Relaxed structures from a DFT study of the aqueous cleavage of the Si-O bond of Si(OSiH3)2(OH)-OH (a cluster model of SiO2) by F⁻; 3 further explicit waters

They can include metastable forms and fragments. Learned potentials proposed many of the starting structures.

The reactants' complex (1 F, 14 H, 7 O and 3 Si atoms, charge -1, singlet), relaxed in B3LYP-D4 in a continuum of water:
25
pbc="F F F"
O 0.273 -1.492 -0.28
Si -0.225 -0.398 0.806
O -0.945 -1.184 2.034
Si -1.657 -2.579 2.543
O -1.334 0.602 0.109
Si -2.886 1.124 0.352
O 0.967 0.497 1.456
F 1.326 -0.696 -2.421
O 3.66 -0.04 -1.497
O 0.25 1.69 -2.179
O 2.297 2.039 -0.281
H 0.698 -1.192 -1.153
H -2.417 -2.275 3.777
H -2.577 -3.093 1.5
H -0.62 -3.598 2.833
H -3.79 -0.039 0.523
H -3.28 1.905 -0.841
H -2.952 1.979 1.561
H 1.487 1.098 0.849
H 2.799 -0.329 -1.915
H 4.235 0.206 -2.236
H -0.452 1.495 -1.533
H 0.645 0.797 -2.369
H 1.587 2.108 -0.962
H 2.913 1.375 -0.676

The products' complex (1 F, 14 H, 7 O and 3 Si atoms, charge -1, singlet), relaxed in B3LYP-D4 in a continuum of water:
25
pbc="F F F"
O 0.261 0.765 0.393
Si -0.87 1.092 -0.655
O -0.665 0.38 -2.111
Si 0.304 -0.643 -2.965
O -2.383 0.744 -0.152
Si -3.315 0.227 1.102
O -0.141 1.427 2.961
F -0.921 2.679 -1.001
O 2.829 1.007 -0.278
O 3.09 -1.788 -0.08
O 0.499 -1.832 1.018
H 2.844 1.294 -1.203
H 1.667 -0.072 -3.092
H 0.383 -1.959 -2.29
H -0.293 -0.807 -4.311
H -4.522 -0.421 0.538
H -2.568 -0.747 1.934
H -3.718 1.382 1.939
H 0.014 1.182 2.008
H 1.858 0.961 -0.04
H -0.53 0.633 3.355
H 2.208 -1.93 0.33
H 3.114 -0.813 -0.205
H 0.471 -1.899 1.983
H 0.385 -0.86 0.823

An intermediate (1 F, 14 H, 7 O and 3 Si atoms, charge -1, singlet), relaxed in B3LYP-D4 in a continuum of water:
25
pbc="F F F"
O -0.744 -1.188 -1.15
Si 0.542 -0.232 -0.63
O 1.916 -0.968 -0.018
Si 3.302 -1.575 -0.655
O -0.152 -0.108 0.962
Si 0.396 -0.754 2.364
O 0.504 1.446 -0.807
F 1.23 -0.342 -2.255
O -3.405 -0.739 -0.455
O -1.542 3.248 -0.447
O -2.509 1.281 1.291
H -0.673 -1.436 -2.083
H 4.098 -2.109 0.479
H 3.035 -2.682 -1.606
H 4.101 -0.527 -1.338
H 0.557 -2.229 2.297
H -0.63 -0.457 3.398
H 1.678 -0.155 2.817
H 0.875 1.727 -1.657
H -3.271 0.003 0.174
H -2.484 -0.954 -0.725
H -0.807 2.604 -0.596
H -2.008 3.295 -1.295
H -2.35 2.065 0.721
H -1.658 0.787 1.215

An intermediate (1 F, 14 H, 7 O and 3 Si atoms, charge -1, singlet), relaxed in B3LYP-D4 in a continuum of water:
25
pbc="F F F"
O 0.954 1.143 0.127
Si -0.5 0.484 -0.233
O -0.781 -0.114 -1.756
Si -1.422 0.516 -3.134
O -1.613 0.225 0.972
Si -2.84 1.124 1.601
O 0.106 -1.306 0.177
F -1.176 2.01 -0.629
O 2.946 -0.295 0.98
O 1.276 -1.439 2.551
O 2.427 -1.87 -0.974
H 1.738 0.587 0.461
H -1.369 -0.551 -4.162
H -2.836 0.922 -2.938
H -0.642 1.683 -3.616
H -3.889 1.396 0.588
H -2.347 2.411 2.152
H -3.434 0.33 2.704
H 0.411 -1.407 1.129
H 2.793 -1.238 -0.256
H 3.779 0.145 1.198
H 2.034 -0.954 2.062
H 0.924 -0.8 3.188
H 2.564 -1.414 -1.818
H 0.897 -1.589 -0.373
